Relaxed crystal structures

ZrNbSb (I4/mmm), relaxed in r2SCAN:
{"group": "I4/mmm", "cell": {"a": 4.118, "c": 14.997}, "sites": [["Zr", "4e", 0, 0, 0.1658], ["Nb", "4c", 0, 0.5, 0], ["Sb", "4e", 0, 0, 0.3615]]}

Zr5Sb4 (P63/mcm), relaxed in r2SCAN:
{"group": "P6_3/mcm", "cell": {"a": 8.829, "c": 5.932}, "sites": [["Zr", "4d", "1/3", "2/3", 0], ["Zr", "6g", 0.2812, 0, 0.25], ["Sb", "6g", 0.6107, 0, 0.25], ["Sb", "2b", 0, 0, 0]]}

ZrSb2 (Pnma), relaxed in r2SCAN:
{"group": "Pnma", "cell": {"a": 7.463, "b": 4.034, "c": 9.676}, "sites": [["Zr", "4c", 0.2386, 0.25, 0.3389], ["Sb", "4c", 0.0692, 0.25, 0.6473], ["Sb", "4c", 0.1304, 0.25, 0.0451]]}

ZrBiSb (Pnma), relaxed in r2SCAN:
{"group": "Pnma", "cell": {"a": 7.609, "b": 4.119, "c": 9.748}, "sites": [["Zr", "4c", 0.2454, 0.25, 0.3407], ["Bi", "4c", 0.0645, 0.25, 0.6483], ["Sb", "4c", 0.1287, 0.25, 0.046]]}

Hf2Zr3Sb4 (P63/mcm), relaxed in r2SCAN:
{"group": "P6_3/mcm", "cell": {"a": 8.822, "c": 5.878}, "sites": [["Hf", "4d", "1/3", "2/3", 0], ["Zr", "6g", 0.283, 0, 0.25], ["Sb", "6g", 0.6116, 0, 0.25], ["Sb", "2b", 0, 0, 0]]}

HfZr4Sb4 (P-31m), relaxed in r2SCAN:
{"group": "P-31m", "cell": {"a": 8.826, "c": 5.905}, "sites": [["Hf", "2c", "1/3", "2/3", 0], ["Zr", "2d", "1/3", "2/3", 0.5], ["Zr", "6k", 0.2821, 0, 0.2496], ["Sb", "6k", 0.6112, 0, 0.2489], ["Sb", "1a", 0, 0, 0], ["Sb", "1b", 0, 0, 0.5]]}

HfZr4SnSb3 (C2/m), relaxed in r2SCAN:
{"group": "C2/m", "cell": {"a": 8.772, "b": 15.288, "c": 5.942, "beta": 90.02}, "sites": [["Hf", "4g", 0, 0.3341, 0], ["Zr", "4h", 0, 0.3339, 0.5], ["Zr", "4i", 0.2784, 0, 0.2498], ["Zr", "8j", 0.8601, 0.1409, 0.2496], ["Sn", "4i", 0.6106, 0, 0.2484], ["Sb", "8j", 0.6951, 0.3054, 0.2486], ["Sb", "2a", 0, 0, 0], ["Sb", "2c", 0, 0, 0.5]]}

Hf2Zr3SnSb3 (Cmcm), relaxed in r2SCAN:
{"group": "Cmcm", "cell": {"a": 15.271, "b": 8.769, "c": 5.913}, "sites": [["Hf", "8e", 0.334, 0, 0], ["Zr", "4c", 0, 0.2792, 0.25], ["Zr", "8g", 0.1413, 0.8598, 0.25], ["Sn", "4c", 0, 0.611, 0.25], ["Sb", "8g", 0.3055, 0.6949, 0.25], ["Sb", "4a", 0, 0, 0]]}

Hf3Zr2SnSb3 (Cmcm), relaxed in r2SCAN:
{"group": "Cmcm", "cell": {"a": 15.284, "b": 8.721, "c": 5.905}, "sites": [["Hf", "8e", 0.3353, 0, 0], ["Hf", "4c", 0, 0.2801, 0.25], ["Zr", "8g", 0.1418, 0.8593, 0.25], ["Sn", "4c", 0, 0.6112, 0.25], ["Sb", "8g", 0.3059, 0.6946, 0.25], ["Sb", "4a", 0, 0, 0]]}

Zr10Sb7 (P-31m), relaxed in r2SCAN:
{"group": "P-31m", "cell": {"a": 8.627, "c": 5.9}, "sites": [["Zr", "2c", "1/3", "2/3", 0], ["Zr", "2d", "1/3", "2/3", 0.5], ["Zr", "6k", 0.2667, 0, 0.2744], ["Sb", "6k", 0.6123, 0, 0.2465], ["Sb", "1a", 0, 0, 0]]}
